Relaxed structures: amorphous SiO2/HfO2 with an oxide layer of 75% Na and 25% La

Each slab has the added oxide between SiO2 below and HfO2 above. Learned potentials melted, quenched and relaxed it. DFT then relaxed only its middle, for up to 12 steps.

A slab (Hf24La2Na6O102Si24), relaxed in r2SCAN:
158
Lattice="10.5 0 0 0 10.5 0 0 0 28" pbc="T T F"
O 1.267 0.123 5.02
O 0.49 7.967 5.125
O 6.557 0.323 5.215
O 2.345 2.781 5.192
O 3.813 0.568 5.332
O 9.202 10.196 5.261
O 9.549 5.747 5.513
Si 2.338 1.19 5.65
O 5.148 8.707 5.621
Si 0.176 9.542 5.592
O 1.743 5.409 5.677
O 7.135 4.186 5.838
O 4.388 4.452 5.905
Si 0.481 6.482 5.91
O 7.004 6.656 5.934
Si 5.132 10.328 5.877
Si 2.765 4.144 6.047
Si 7.849 10.387 6.145
Si 8.097 5.47 6.214
Si 6.256 7.944 6.552
Si 5.749 4.013 6.729
O 7.51 8.94 6.816
O 1.971 1.234 7.233
O 0.181 9.492 7.206
O 5.652 2.505 7.283
O 7.8 0.941 7.407
O 5.297 0.058 7.503
O 0.517 6.892 7.484
O 2.685 3.723 7.618
O 8.501 5.274 7.789
O 5.387 7.601 7.883
Si 6.307 1.23 8.054
O 5.978 4.854 8.119
Si 0.326 8.301 8.275
Si 2.272 2.344 8.363
O 0.791 2.721 8.977
Si 7.344 5.173 9.07
O 1.713 8.322 9.136
O 9.614 8.331 9.311
Si 5.155 7.203 9.42
Na 8.398 10.189 9.408
O 3.7 6.452 9.466
O 6.636 1.33 9.62
O 3.2 1.865 9.576
O 6.483 6.38 9.896
O 7.499 3.803 9.971
Si 2.316 7.083 10.026
O 1.25 5.857 10.108
O 8.853 5.998 10.102
O 9.194 1.793 10.307
Si 0.136 2.565 10.432
O 4.915 8.507 10.388
Si 7.598 2.318 10.604
Si 8.969 7.631 10.699
Si 10.325 5.582 10.836
Si 2.825 1.444 11.135
O 10.319 4.005 11.154
O 7.966 8.723 11.151
O 3.194 10.38 11.242
O 1.178 1.648 11.289
O 2.648 7.764 11.482
Si 3.831 8.93 11.584
O 10.153 6.993 11.704
O 7.326 1.883 12.084
O 3.626 2.391 12.122
Na 6.517 10.017 12.359
Na 9.318 0.64 12.546
O 4.577 8.874 12.976
O 7.821 5.573 13.396
Na 1.151 7.653 13.49
O 4.904 4.279 13.609
Si 3.903 3.002 13.664
O 9.946 9.091 13.72
La 5.708 6.611 13.79
O 7.162 8.531 13.934
Na 6.944 3.166 13.961
O 0.073 5.288 14.068
O 10.313 1.827 14.236
O 2.442 3.491 14.221
O 2.01 9.909 14.285
Si 9.006 5.522 14.46
O 4.467 1.779 14.579
Si 8.617 8.658 14.554
Hf 0.638 3.453 15.024
Hf 0.452 0.15 15.139
O 8.871 7.069 15.285
La 3.952 10.005 15.313
O 8.808 4.131 15.351
O 4.325 7.397 15.43
O 8.723 10.007 15.523
O 1.626 1.637 16.229
Na 3.396 3.222 16.477
O 2.275 5.217 16.779
O 2.391 8.712 16.926
O 7.244 1.737 16.96
O 0.168 3.584 16.998
O 7.145 5.267 16.99
Hf 3.196 6.934 17.004
O 7.174 8.585 17.046
O 0.166 10.267 17.119
O 0.167 6.96 17.348
Hf 8.568 3.51 17.352
Hf 8.621 6.96 17.527
Hf 8.571 10.416 17.492
O 4.939 10.429 17.794
O 4.89 3.408 18.078
Hf 0.965 1.654 18.227
O 9.455 1.712 18.172
O 4.803 6.898 18.218
O 9.322 5.142 18.349
Hf 0.88 5.165 18.341
Hf 5.903 1.683 18.429
Hf 0.89 8.693 18.4
O 9.315 8.728 18.418
Hf 5.923 5.103 18.523
Hf 5.899 8.721 18.503
O 1.834 3.371 18.961
O 7.251 3.443 19.004
O 2.039 6.91 18.97
O 7.173 10.431 19.03
O 1.837 10.482 19.019
O 7.219 6.925 19.055
O 0.746 1.675 20.634
O 5.993 1.681 20.639
O 0.738 5.179 20.637
O 5.99 5.175 20.624
O 0.739 8.669 20.639
O 5.993 8.67 20.632
O 3.27 1.673 20.833
O 8.519 1.677 20.827
O 3.264 5.174 20.826
O 8.517 5.177 20.836
O 3.268 8.673 20.827
O 8.518 8.678 20.84
Hf 2.154 3.424 21.117
Hf 7.403 3.427 21.117
Hf 2.149 6.924 21.121
Hf 7.405 6.926 21.118
Hf 2.155 10.423 21.118
Hf 7.406 10.427 21.123
Hf 4.739 1.674 22.222
Hf 9.99 1.677 22.216
Hf 4.74 5.174 22.209
Hf 9.988 5.176 22.225
Hf 4.739 8.671 22.215
Hf 9.991 8.675 22.226
O 0.783 3.427 22.589
O 3.592 3.425 22.643
O 6.033 3.431 22.59
O 8.841 3.424 22.646
O 0.782 6.926 22.599
O 3.592 6.924 22.642
O 6.032 6.921 22.585
O 0.783 10.426 22.589
O 3.592 10.422 22.646
O 6.032 10.424 22.59
O 8.84 6.927 22.651
O 8.844 10.433 22.651

A slab (Hf24La2Na6O102Si24), relaxed in r2SCAN:
158
Lattice="10.5 0 0 0 10.5 0 0 0 29" pbc="T T F"
O 7.506 3.908 5.341
O 5.923 6.235 5.531
O 10.264 2.8 5.618
Si 8.931 3.667 6.127
Si 6.281 4.722 6.102
O 1.143 0.468 6.248
O 4.933 3.802 6.174
O 3.517 6.931 6.16
O 5.306 8.948 6.173
O 2.437 2.69 6.255
O 9.44 5.187 6.437
Si 5.055 7.336 6.396
O 4.754 1.205 6.466
Si 0.943 2.064 6.534
O 1.452 8.335 6.655
Si 3.985 2.627 6.803
O 1.377 5.684 6.979
Si 4.836 10.209 7.131
Si 2.263 7.018 7.163
Si 1.723 9.815 7.233
O 8.547 2.899 7.51
O 6.855 5.044 7.591
O 3.308 9.922 7.559
Si 10.419 5.594 7.658
O 5.298 7.05 7.983
O 0.447 2.175 8.103
O 3.798 2.827 8.408
O 10.167 6.987 8.435
O 5.816 10.239 8.437
Si 6.586 6.3 8.576
O 7.691 7.498 8.641
Si 9.658 3 8.688
O 2.628 7.058 8.743
O 1.031 9.946 8.655
O 10.247 4.505 8.841
O 8.7 9.46 9.2
Si 9.079 7.858 9.286
Si 7.111 10.02 9.47
Na 6.168 3.009 9.817
O 7.628 0.978 9.95
Si 2.966 2.649 9.864
O 2.468 1.099 10.05
O 1.932 3.753 10.057
O 6.834 5.629 10.077
Si 1.409 10.405 10.136
O 9.315 2.661 10.202
Si 2.77 7.561 10.338
O 4.418 7.7 10.523
O 2.133 9.075 10.702
O 10.477 0.361 10.818
O 8.951 7.251 10.792
O 6.473 9.304 10.758
Si 9.043 1.191 10.878
O 4.173 2.63 11.074
Na 0.669 5.062 11.103
Si 7.7 6.322 11.351
O 2.16 6.602 11.405
Si 5.489 8.29 11.558
O 6.553 7.166 12.127
O 8.456 5.221 12.246
O 8.573 1.26 12.367
Si 3.722 2.474 12.647
O 4.685 8.955 12.779
O 2.274 3.142 12.96
O 3.641 0.913 13.146
O 4.899 3.234 13.515
O 0.36 4.97 13.53
Na 2.545 7.143 13.483
Si 9.202 4.939 13.727
Na 10.256 1.708 13.87
Si 4.387 10.116 13.908
La 7.102 1.897 14.086
O 8.798 3.498 14.209
Si 1.602 4.046 14.2
O 5.731 0.133 14.561
O 2.816 5.06 14.65
O 8.671 6.145 14.685
O 3.36 9.471 14.995
O 5.605 6.148 15.098
O 8.709 0.616 15.182
Hf 4.687 4.35 15.189
O 1.047 2.999 15.256
Na 2.431 1.2 15.658
O 6.506 3.512 15.878
Hf 7.253 6.658 15.953
O 10.252 9.074 16.018
Si 8.834 9.849 16.072
O 7.651 8.697 16.19
O 3.796 2.963 16.326
La 3.723 8.605 17.18
Na 0.1 3.453 17.283
O 8.042 5.508 17.493
O 5.911 7.431 17.587
O 5.165 4.948 17.739
O 1.837 10.183 17.704
O 8.809 10.294 17.739
Hf 6.963 3.722 17.778
Hf 0.231 8.879 17.928
O 5.461 10.027 17.929
O 2.011 4.559 17.98
O 1.422 7.376 17.962
Hf 3.717 3.555 18.185
O 8.441 2.547 18.314
Hf 7.154 8.872 18.367
O 9.08 7.828 18.51
O 5.65 2.503 18.68
O 3.329 1.91 19.223
O 0.32 1.951 19.22
O 3.655 7.237 19.174
Hf 1.948 5.961 19.315
Hf 5.149 0.755 19.45
Hf 9.066 1.062 19.387
Hf 8.654 6.117 19.428
Hf 5.343 6.253 19.359
Hf 1.823 0.669 19.455
O 7.058 4.81 19.82
O 10.492 5.319 19.801
O 6.987 7.467 19.843
O 0.069 9.927 19.829
O 3.683 4.815 19.942
O 7.134 10.382 19.867
O 3.564 10.029 19.96
O 1.822 6.043 21.537
O 5.32 6.048 21.536
O 8.826 6.044 21.54
O 1.823 0.796 21.553
O 5.324 0.8 21.553
O 8.824 0.795 21.554
O 1.823 3.514 21.737
O 5.325 3.519 21.74
O 8.827 3.514 21.735
O 1.823 8.769 21.744
O 5.325 8.772 21.747
O 8.823 8.768 21.744
Hf 0.075 4.631 22.019
Hf 3.573 4.63 22.018
Hf 7.077 4.63 22.016
Hf 0.073 9.883 22.036
Hf 3.573 9.883 22.035
Hf 7.075 9.884 22.037
Hf 1.824 2.046 23.135
Hf 5.325 2.048 23.135
Hf 8.826 2.048 23.134
Hf 1.822 7.289 23.126
Hf 5.323 7.29 23.126
Hf 8.823 7.292 23.127
O 0.077 0.749 23.512
O 3.575 0.748 23.51
O 7.075 0.751 23.512
O 7.077 3.193 23.55
O 0.077 5.994 23.495
O 3.572 5.993 23.494
O 7.072 5.996 23.49
O 0.074 3.193 23.553
O 3.573 3.191 23.551
O 0.071 8.436 23.557
O 3.572 8.434 23.555
O 7.074 8.436 23.559

A slab (Hf24La2Na6O102Si24), relaxed in r2SCAN:
158
Lattice="10.5 0 0 0 10.5 0 0 0 28" pbc="T T F"
O 0.204 5.249 5.06
O 2.096 7.242 5.193
O 9.776 2.42 5.314
O 10 7.893 5.415
O 7.37 8.236 5.398
O 7.091 1.838 5.46
O 4.869 7.239 5.529
O 8.949 10.359 5.524
Si 0.604 6.722 5.68
Si 8.625 1.405 5.946
Si 10.411 3.842 5.896
Si 3.409 7.758 6.038
Si 8.78 8.806 5.997
O 4.255 3.054 6.065
O 3.461 9.398 6.062
Si 5.748 2.313 6.348
Si 6.324 7.329 6.25
O 7.015 5.874 6.44
O 1.421 3.504 6.479
O 9.135 4.276 6.809
O 5.224 0.851 6.869
Si 2.862 2.906 6.986
Si 3.783 0.12 7.093
O 2.651 1.291 7.056
O 6.499 3.457 7.22
Si 7.624 4.631 7.264
O 0.657 6.54 7.298
O 3.221 7.095 7.516
O 8.755 1.414 7.589
O 8.639 8.682 7.645
O 6.136 8.044 7.714
Si 1.826 6.92 8.339
O 3.176 3.6 8.445
Si 7.291 8.768 8.604
O 3.758 9.966 8.554
O 7.843 4.937 8.827
O 7.026 10.352 8.852
Si 8.139 1.062 9.07
O 1.752 8.315 9.165
O 2.041 5.74 9.42
O 7.333 2.412 9.61
Si 2.394 4.196 9.736
Na 5.682 6.704 9.768
Si 3.06 9.135 9.76
O 0.987 3.462 10.117
Si 7.649 3.92 10.118
O 7.325 8.154 10.051
O 9.03 0.547 10.242
Na 0.605 0.876 10.385
O 4.201 8.315 10.542
O 2.433 10.25 10.769
O 3.497 3.898 10.884
O 6.274 4.449 10.87
O 8.995 3.96 11.051
Si 0.077 3.691 11.509
La 6.594 9.995 11.537
Si 4.808 4.55 11.639
O 4.342 6.112 11.593
O 0.21 2.229 12.228
Si 4.326 7.628 12.339
Si 2.976 10.194 12.34
O 4.438 0.334 12.448
O 0.735 4.724 12.51
O 5.84 8.146 12.545
O 3.035 8.61 12.728
O 4.803 3.936 13.092
O 1.798 0.432 13.179
Si 0.719 1.546 13.639
O 7.642 10.302 13.585
Na 7.771 7.956 13.858
La 2.671 4.646 13.96
O 4.214 6.828 13.972
O 9.69 7.109 14.033
Na 6.633 4.099 14.218
O 9.85 1.05 14.299
Na 9.77 4.877 14.643
Na 4.783 0.288 14.698
Si 8.303 0.771 14.672
O 1.469 2.56 14.668
O 7.399 2.118 14.899
O 6.616 6.182 14.952
Si 0.328 7.449 15.039
O 1.42 6.171 15.057
Si 5.345 7.199 15.074
O 1.022 8.895 15.167
O 5.788 8.758 15.307
O 8.309 0.173 16.243
O 2.95 0.624 16.516
O 2.835 4.173 16.522
O 8.086 4.163 16.611
O 4.903 6.812 16.622
O 10.351 7.136 16.646
O 5.561 3.97 16.657
O 0.292 4.052 16.742
O 0.412 0.702 16.788
O 5.706 0.676 16.767
Hf 1.606 2.383 16.899
Hf 6.85 2.429 16.901
O 7.697 7.577 16.934
Hf 1.677 9.538 16.947
Hf 6.838 9.388 16.997
Hf 6.827 5.73 17.056
Hf 1.566 5.775 17.147
O 2.427 7.617 17.074
Hf 9.553 0.529 18.238
Hf 4.228 0.646 18.209
O 8.343 2.193 18.228
Hf 9.45 4.049 18.241
Hf 4.219 4.079 18.222
Hf 4.005 7.551 18.326
Hf 9.278 7.551 18.298
O 3.059 2.36 18.365
O 8.308 9.431 18.496
O 3.121 9.469 18.494
O 3.037 5.717 18.601
O 8.297 5.758 18.55
O 5.582 9.17 18.57
O 0.344 9.259 18.574
O 0.363 2.347 18.691
O 5.608 2.357 18.694
O 5.606 5.729 18.729
O 0.301 5.777 18.747
O 4.457 0.541 20.361
O 9.708 0.542 20.36
O 4.457 4.041 20.363
O 9.708 4.04 20.357
O 4.457 7.54 20.359
O 9.707 7.546 20.359
O 1.736 0.545 20.554
O 6.986 0.538 20.56
O 1.736 4.044 20.556
O 6.984 4.037 20.556
O 1.735 7.546 20.551
O 6.985 7.542 20.558
Hf 0.622 2.294 20.843
Hf 5.87 2.288 20.846
Hf 0.621 5.795 20.84
Hf 5.871 5.789 20.845
Hf 0.618 9.295 20.84
Hf 5.871 9.29 20.846
Hf 3.205 0.542 21.946
Hf 8.458 0.54 21.948
Hf 3.207 4.043 21.947
Hf 8.458 4.039 21.943
Hf 3.205 7.543 21.943
Hf 8.457 7.543 21.946
O 4.502 2.29 22.319
O 9.753 2.293 22.316
O 4.503 5.794 22.319
O 9.754 5.794 22.313
O 4.496 9.29 22.313
O 9.749 9.295 22.315
O 2.06 2.294 22.372
O 7.311 2.291 22.373
O 2.061 5.795 22.367
O 7.313 5.789 22.368
O 2.054 9.294 22.37
O 7.306 9.291 22.378

A slab (Hf24La2Na6O102Si24), relaxed in r2SCAN:
158
Lattice="10.5 0 0 0 10.5 0 0 0 28" pbc="T T F"
O 7.592 0.254 5.027
O 5.003 0.852 5.018
O 8.409 8.034 5.033
O 2.281 0.068 5.304
O 10.147 10.115 5.253
O 7.334 5.437 5.405
O 4.732 4.597 5.467
O 6.743 2.852 5.573
Si 8.635 9.6 5.555
Si 6.46 1.243 5.688
O 2.041 4.934 5.741
Si 3.574 0.929 5.816
O 3.147 2.494 5.771
O 9.927 5.965 5.838
Si 8.407 6.592 5.863
Si 6.264 4.363 6.023
Si 3.355 4.049 6.156
Si 0.918 10.482 6.202
Si 0.693 5.272 6.609
O 0.814 1.424 6.925
O 8.428 9.501 7.164
O 3.861 0.274 7.292
O 6.341 0.931 7.28
O 0.218 3.897 7.274
O 7.872 6.981 7.355
O 0.94 9.397 7.406
O 5.873 8.886 7.471
O 6.105 4.55 7.655
O 3.555 4.084 7.782
O 1.153 6.205 7.836
Si 7.405 8.448 7.86
Si 5.293 10.36 7.933
Si 0.314 2.493 8.015
O 9.287 2.164 8.408
Si 4.897 4.13 8.695
Si 0.257 9.381 8.894
O 10.29 7.872 9.22
O 5.269 2.675 9.262
O 1.24 2.32 9.383
Si 0.868 6.662 9.364
O 9.537 10.328 9.357
O 5.466 0.068 9.475
O 7.5 8.612 9.481
Si 9.005 1.286 9.734
O 1.471 9.817 9.862
O 4.614 5.038 9.964
Si 5.87 1.496 10.123
O 2.162 7.325 10.131
O 7.481 1.54 10.181
O 0.291 5.488 10.297
O 5.761 7.174 10.613
Si 2.298 8.798 10.801
O 3.808 9.325 10.832
O 9.86 1.819 11.026
Si 0.976 2.145 11.014
Si 6.918 8.225 10.962
Si 5.373 5.729 11.223
O 5.077 1.306 11.509
O 1.258 3.548 11.741
O 6.694 4.972 11.726
Si 4.746 10.223 11.806
Na 8.048 3.134 11.855
Si 0.49 4.989 11.855
O 6.166 9.433 11.854
O 1.744 1.085 11.994
O 8.008 7.727 12.031
O 1.747 8.988 12.334
O 4.387 5.945 12.474
O 9.575 4.752 12.575
O 1.407 5.985 12.705
O 7.534 1.184 13.017
Si 2.173 10.406 13.082
O 3.838 10.394 13.162
Na 8.105 9.604 13.408
La 7.88 5.904 13.462
Hf 3.003 6.201 13.861
O 7.164 3.626 14.183
Si 7.288 1.982 14.331
O 1.585 0.013 14.564
O 3.655 7.907 14.571
O 3.877 4.741 15.006
Na 5.185 10.173 15.03
O 5.838 1.812 15.155
Na 0.283 1.946 15.161
O 8.485 1.632 15.412
O 7.409 8.533 15.403
Hf 5.558 3.783 15.608
O 1.744 6.257 15.617
Na 5.491 7.304 15.761
O 6.748 5.407 15.982
La 2.261 8.607 16.204
O 1.455 3.354 16.899
Hf 2.614 5.049 16.926
O 3.935 10.106 17.014
Na 2.882 1.625 17.222
O 4.209 3.569 17.186
Hf 7.909 8.753 17.23
O 9.381 10.287 17.222
O 9.251 3.428 17.3
O 3.828 6.715 17.253
O 8.924 6.824 17.346
Hf 8.112 1.548 17.368
O 6.701 3.095 17.535
Hf 7.893 4.979 17.621
O 6.76 0.09 17.662
O 6.159 8.164 18.11
O 0.864 8.557 18.326
O 1.084 5.396 18.378
Hf 0.318 3.397 18.528
O 0.986 1.446 18.633
Hf 4.999 10.118 18.606
O 6.285 5.266 18.805
Hf 5.148 3.47 18.935
Hf 4.87 6.816 18.89
Hf 10.274 6.904 18.894
Hf 10.417 10.309 18.96
O 4.422 1.542 19.163
O 8.938 1.465 19.23
O 3.743 4.979 19.257
O 9.141 5.093 19.285
O 3.861 8.559 19.313
O 8.971 8.597 19.283
O 1.906 3.31 20.84
O 1.903 6.814 20.844
O 1.901 10.305 20.84
O 7.154 3.313 20.851
O 7.15 6.815 20.857
O 7.149 10.309 20.853
O 4.435 3.309 21.041
O 9.682 3.311 21.045
O 4.433 6.809 21.038
O 9.679 6.811 21.045
O 4.43 10.306 21.046
O 9.678 10.306 21.049
Hf 3.321 1.557 21.323
Hf 8.569 1.558 21.334
Hf 3.319 5.058 21.322
Hf 8.567 5.059 21.337
Hf 3.316 8.557 21.325
Hf 8.563 8.559 21.339
Hf 0.659 3.307 22.428
Hf 5.904 3.307 22.434
Hf 0.654 6.807 22.43
Hf 5.899 6.808 22.438
Hf 0.658 10.305 22.43
Hf 5.903 10.306 22.438
O 1.952 1.555 22.794
O 7.199 1.56 22.806
O 1.952 5.054 22.797
O 7.199 5.056 22.812
O 1.952 8.56 22.804
O 7.199 8.563 22.817
O 4.757 1.559 22.857
O 10.012 1.559 22.857
O 4.756 5.061 22.854
O 10.011 5.061 22.859
O 4.756 8.555 22.857
O 10.01 8.555 22.861

A slab (Hf24La2Na6O102Si24), relaxed in r2SCAN:
158
Lattice="10.5 0 0 0 10.5 0 0 0 29" pbc="T T F"
O 1.678 7.81 5.482
O 2.26 10.498 5.714
O 1.025 2.388 5.924
O 9.948 6.637 5.947
O 1.518 5.007 5.979
O 4.038 8.484 6.134
Si 2.509 8.99 6.24
O 7.526 5.428 6.253
Si 1.042 6.544 6.263
Si 2.102 1.363 6.59
O 3.497 2.172 6.579
O 5.216 6.1 6.614
O 5.687 0.768 6.739
O 5.747 3.474 6.654
Si 0.705 3.779 6.699
O 9.637 4.157 6.672
Si 9.001 5.64 6.801
Si 6.244 4.941 7.1
Si 4.938 7.596 7.142
Si 4.978 2.168 7.194
O 6.199 8.6 7.414
O 2.074 9.091 7.792
O 1.365 6.654 7.862
Si 6.011 10.142 7.881
O 1.629 1.094 8.138
O 0.963 3.523 8.301
O 8.922 6.267 8.293
O 7.383 0.137 8.549
O 4.189 7.248 8.51
O 9.574 1.588 8.598
O 6.573 4.87 8.707
O 4.911 2.234 8.837
Si 1.471 7.997 8.787
Si 0.591 2.062 8.941
O 4.709 10.22 8.906
O 10.448 8.305 9.214
Si 8.236 1.189 9.416
Si 6.009 3.37 9.527
Si 9.33 7.179 9.547
O 7.421 2.539 9.71
O 2.266 7.769 10.139
Si 3.86 7.36 10.155
O 8 7.804 10.339
O 0.875 2.079 10.507
Si 4.509 10.239 10.536
O 2.978 0.314 10.769
O 8.708 0.535 10.854
O 4.157 6.046 10.933
O 4.581 8.647 10.886
O 5.582 3.694 11.005
O 9.838 6.502 11.003
Na 6.322 5.888 11.087
O 5.572 0.592 11.366
Si 1.814 1.133 11.491
Si 8.729 7.464 11.806
O 0.681 0.038 12.011
Na 3.645 4.24 12.096
Si 9.564 10.443 12.101
Na 0.057 3.839 12.283
O 9.299 8.857 12.424
La 6.686 2.226 12.524
O 8.224 4.054 12.533
O 2.267 2.217 12.561
O 7.833 6.637 12.843
O 9.072 0.817 13.37
Si 8.269 5.202 13.659
O 5.089 3.127 13.933
O 3.172 7.374 14.064
O 2.137 4.771 14.248
Na 0.999 9.113 14.178
O 3.113 9.995 14.19
O 9.727 5.53 14.276
O 10.039 2.938 14.536
La 2.891 1.791 14.731
Si 3.907 8.719 14.658
O 5.562 8.915 14.672
O 7.2 4.916 14.845
Si 9.674 1.38 14.856
Si 2.779 6.069 14.98
O 0.579 0.688 15.276
Hf 0.444 4.414 15.528
Hf 5.519 4.112 15.626
O 4.215 5.664 15.699
O 8.392 1.207 15.813
O 1.513 6.502 15.947
O 3.951 8.485 16.345
Si 5.611 8.904 16.335
O 4.351 2.652 16.396
O 1.626 2.973 16.377
O 6.321 7.677 17.076
O 5.928 10.304 17.058
Na 8.12 6.306 17.163
O 10.18 5.055 17.343
O 6.114 4.972 17.491
O 10.092 0.024 17.608
O 2.938 0.499 17.556
Hf 1.067 1.449 17.674
O 6.603 2.37 17.719
O 9.823 2.564 17.66
Hf 8.324 1.281 17.89
Hf 4.827 1.391 17.896
O 2.869 5.635 17.939
Hf 4.706 6.5 17.89
Hf 0.916 6.619 17.971
O 9.67 7.648 18.202
O 1.512 8.299 18.859
O 4.34 8.096 18.978
O 1.364 2.911 19.121
O 4.532 2.961 19.18
Hf 6.541 3.926 19.212
Hf 9.836 3.986 19.178
Na 6.454 9.017 19.195
Hf 10.1 9.329 19.162
Hf 3.048 9.575 19.189
Hf 2.917 4.148 19.282
O 8.233 2.725 19.518
O 8.183 5.254 19.53
O 8.311 10.419 19.461
O 1.214 0.223 19.621
O 4.649 0.288 19.629
O 1.02 5.442 19.661
O 4.819 5.446 19.66
O 2.951 4.248 21.303
O 6.453 4.248 21.304
O 9.954 4.25 21.306
O 2.953 9.498 21.291
O 6.45 9.501 21.292
O 9.953 9.503 21.29
O 2.952 1.524 21.486
O 6.452 1.525 21.49
O 9.952 1.529 21.488
O 2.953 6.772 21.497
O 6.454 6.773 21.496
O 9.953 6.775 21.486
Hf 1.202 0.41 21.773
Hf 4.701 0.408 21.772
Hf 8.202 0.411 21.773
Hf 1.202 5.658 21.787
Hf 4.703 5.658 21.788
Hf 8.203 5.657 21.788
Hf 2.953 2.99 22.882
Hf 6.452 2.99 22.884
Hf 9.953 2.991 22.886
Hf 2.953 8.246 22.879
Hf 6.454 8.247 22.878
Hf 9.953 8.245 22.873
O 1.201 9.536 23.244
O 4.7 9.537 23.245
O 8.199 9.536 23.241
O 1.202 1.841 23.304
O 4.701 1.842 23.302
O 8.202 1.841 23.306
O 1.204 4.284 23.259
O 4.701 4.284 23.257
O 8.201 4.283 23.26
O 1.198 7.096 23.308
O 4.703 7.097 23.311
O 8.206 7.098 23.308

A slab (Hf24La2Na6O102Si24), relaxed in r2SCAN:
158
Lattice="10.5 0 0 0 10.5 0 0 0 29" pbc="T T F"
O 5.72 2.302 5.549
O 0.426 2.668 5.484
O 3.056 2.138 5.606
O 8.345 2.953 5.637
O 6.562 4.777 6.115
Si 6.883 3.196 6.244
Si 9.728 3.36 6.345
Si 4.426 1.811 6.397
Si 1.737 2.535 6.44
O 4.343 6.039 6.439
O 10.031 4.957 6.47
O 3.531 8.483 6.517
O 1.696 6.511 6.618
O 4.562 0.267 6.774
Si 3.181 6.99 7.019
O 1.871 3.975 7.208
Si 5.746 5.693 7.164
Si 0.891 5.282 7.31
O 1.403 1.349 7.516
Si 4.098 9.515 7.64
O 6.633 6.939 7.652
O 4.299 2.592 7.82
O 6.863 2.815 7.839
O 9.836 2.84 7.899
O 9.449 0.381 8.374
Si 0.095 1.511 8.472
O 5.412 4.876 8.525
O 5.341 8.984 8.529
Si 5.512 3.273 8.639
O 3.284 7.019 8.654
O 7.892 8.933 8.701
O 0.522 5.616 8.848
O 2.936 9.624 8.792
Si 6.588 8.017 8.856
Si 8.188 10.412 9.36
O 6.825 0.669 9.578
Si 2.717 8.243 9.682
O 0.731 1.692 9.913
O 1.132 7.892 9.983
O 5.553 3.095 10.252
Si 0.657 6.352 10.279
O 6.479 7.344 10.302
Na 4.297 5.93 10.442
Na 5.026 10.042 10.552
O 8.904 10.286 10.888
O 3.581 8.204 10.984
O 1.887 5.727 11.167
O 9.861 6.175 11.211
Si 1.036 1.829 11.463
Si 5.96 2.347 11.634
O 1.764 3.231 11.733
O 2.099 0.677 11.933
O 7.479 1.858 11.91
Si 6.565 7.43 11.921
O 4.749 1.304 11.959
Si 8.771 0.815 12.123
O 10.097 1.822 12.191
O 5.761 6.078 12.281
Si 2.086 4.649 12.379
O 6.004 8.879 12.372
O 8.027 7.334 12.576
O 3.655 4.803 12.699
Si 9.177 6.148 12.72
Na 2.19 8.43 12.75
Si 3.415 0.946 12.914
O 5.884 3.459 12.879
O 8.586 4.768 13.203
Si 5.191 4.903 13.225
O 3.791 9.929 13.417
O 8.676 0.385 13.644
O 1.171 4.893 13.679
O 10.178 6.917 13.801
Si 5.249 9.271 13.802
O 3.087 1.966 14.04
La 8.193 2.734 14.434
Na 8.434 8.818 14.404
O 5.007 7.84 14.487
Si 0.847 6.162 14.73
O 2.146 7.152 14.713
O 6.13 10.252 14.705
O 5.292 5.138 14.798
Na 1.377 2.907 15.161
Na 4.429 2.953 15.317
O 9.774 3.386 15.594
Hf 3.912 6.615 15.638
O 2.856 4.855 15.811
O 0.259 5.825 16.183
O 4.013 8.226 17.105
La 6.271 9.831 17.072
O 8.318 0.614 17.172
O 7.708 3.198 17.218
O 4.185 0.521 17.253
O 0.982 0.584 17.323
Hf 9.63 4.437 17.286
O 7.905 5.695 17.313
O 8.3 8.45 17.27
O 4.695 5.813 17.391
O 0.961 8.55 17.434
O 4.591 3.249 17.499
O 1.105 3.467 17.529
Hf 2.877 4.421 17.728
Hf 2.634 9.851 17.768
Hf 9.784 9.87 17.803
Hf 6.289 4.556 17.892
Hf 8.002 1.879 18.829
O 9.895 6.026 18.803
O 2.578 6.066 18.809
Hf 8.057 7.134 18.801
O 6.256 0.817 18.926
Hf 4.476 1.767 18.926
Hf 0.963 1.957 18.922
Hf 0.938 7.236 18.946
Hf 4.553 7.242 18.919
O 9.645 3.285 19.171
O 6.163 8.486 19.183
O 2.666 0.716 19.261
O 9.762 0.741 19.276
O 6.298 6.011 19.282
O 2.794 3.209 19.421
O 6.314 3.285 19.439
O 9.726 8.536 19.409
O 2.811 8.56 19.387
O 0.991 2.131 21.036
O 4.493 2.131 21.032
O 8.001 2.129 21.036
O 0.99 7.382 21.025
O 4.492 7.383 21.026
O 7.996 7.378 21.028
O 0.989 4.656 21.227
O 4.49 4.655 21.229
O 7.993 4.655 21.228
O 0.99 9.909 21.219
O 4.495 9.909 21.222
O 7.994 9.906 21.217
Hf 2.738 3.542 21.518
Hf 6.241 3.543 21.52
Hf 9.741 3.538 21.523
Hf 2.74 8.795 21.506
Hf 6.242 8.792 21.509
Hf 9.742 8.789 21.505
Hf 0.99 0.874 22.615
Hf 4.493 0.878 22.614
Hf 7.994 0.871 22.615
Hf 0.989 6.13 22.611
Hf 4.489 6.131 22.612
Hf 7.992 6.128 22.614
O 2.743 2.169 22.989
O 6.24 2.169 22.989
O 9.742 2.166 22.997
O 2.738 4.981 23.042
O 6.241 4.983 23.041
O 9.739 4.979 23.045
O 2.738 7.422 22.978
O 6.237 7.423 22.984
O 9.741 7.421 22.984
O 2.741 10.227 23.034
O 6.246 10.227 23.038
O 9.74 10.222 23.035
